Relaxed surfaces of Rb2GeTeO6 (R3)

Miller indices refer to the conventional cell with roughly a = 5.3 Å, c = 19.9 Å. A slab's termination, or an adsorbate's site, needn't be the most stable one. Unless it was free, the lattice is the bulk crystal's, which may come from another functional.

A (11-20) slab (4 Ge, 24 O, 8 Rb and 4 Te atoms), relaxed in r2SCAN+rVV10 with the first 16 atoms held:
40
Lattice="7.1273 0 0 3.3115 8.1871 0 0 0 25.8441" pbc="T T F"
O 8.601 5.664 11.097
Rb 4.848 2.259 11.61
Ge 8.261 3.85 11.61
Te 6.944 6.558 11.61
Rb 10.368 8.154 11.61
O 6.61 4.715 12.121
O 7.736 2.3 12.637
O 5.454 7.196 12.679
O 2.237 4.027 13.165
O 7.831 7.316 13.175
O 3.382 1.57 13.705
Te 1.725 2.465 14.217
Rb 5.148 4.06 14.217
Rb 2.94 6.353 14.217
Ge 6.353 7.944 14.217
O 1.391 0.622 14.728
O 1.663 3.562 7.718
O 7.005 7.112 7.723
Rb 6.067 4.478 8.027
Rb 9.534 6.365 8.417
O 3.58 1.653 8.72
Te 1.906 2.456 9.13
Ge 6.44 7.974 9.06
O 1.39 0.594 9.212
O 7.42 2.987 10.085
O 5.763 6.446 10.088
O 2.67 3.33 10.623
O 7.531 8.095 10.565
O 5.714 6.445 15.234
O 7.324 3.044 15.252
O 2.597 3.291 15.732
O 7.542 8.014 15.745
O 8.644 5.622 16.613
Te 6.909 6.45 16.713
Ge 8.112 3.773 16.758
O 6.415 4.655 17.114
Rb 0.409 0.216 17.385
Rb 3.896 2.074 17.841
O 1.213 2.74 18.076
O 6.332 7.373 18.157

A (11-20) slab (6 Ge, 36 O, 12 Rb and 6 Te atoms), relaxed in r2SCAN+rVV10 with the first 24 atoms held:
60
Lattice="7.1273 0 0 3.3115 8.1871 0 0 0 31.0591" pbc="T T F"
O 7.736 2.3 12.637
O 5.454 7.196 12.679
O 2.237 4.027 13.165
O 7.831 7.316 13.175
O 3.382 1.57 13.705
Te 1.725 2.465 14.217
Rb 5.148 4.06 14.217
Rb 2.94 6.353 14.217
Ge 6.353 7.944 14.217
O 1.391 0.622 14.728
O 5.828 6.394 15.245
O 7.362 3.102 15.287
O 2.612 3.222 15.782
O 7.456 8.12 15.773
O 8.601 5.664 16.312
Rb 4.848 2.259 16.825
Ge 8.261 3.85 16.825
Te 6.944 6.558 16.825
Rb 10.368 8.154 16.825
O 6.61 4.715 17.336
O 7.736 2.3 17.852
O 5.454 7.196 17.894
O 2.237 4.027 18.38
O 7.831 7.316 18.39
O 1.714 3.601 7.732
O 7.035 7.148 7.738
Rb 6.114 4.514 8.03
Rb 9.539 6.346 8.29
O 3.626 1.699 8.756
O 1.427 0.631 9.148
Ge 6.467 8.007 9.077
Te 1.943 2.498 9.15
O 7.44 2.995 10.078
O 5.747 6.456 10.095
O 7.499 8.123 10.602
O 2.677 3.353 10.663
O 8.545 5.657 10.985
Rb 3.295 8.022 11.345
Rb 4.994 2.388 11.43
Te 6.927 6.552 11.625
Ge 8.251 3.875 11.655
O 6.635 4.712 12.162
O 3.377 1.553 18.877
Te 1.742 2.464 19.413
Ge 6.358 7.965 19.389
Rb 5.045 3.898 19.611
Rb 2.899 6.447 19.677
O 1.446 0.641 20.042
O 5.724 6.415 20.388
O 7.337 3.038 20.452
O 2.598 3.287 20.95
O 7.541 7.994 20.956
O 8.608 5.608 21.885
Te 6.863 6.432 21.898
Ge 8.089 3.761 21.967
O 6.371 4.63 22.294
Rb 0.376 0.236 22.673
Rb 3.831 2.018 23.079
O 1.184 2.741 23.297
O 6.254 7.348 23.336
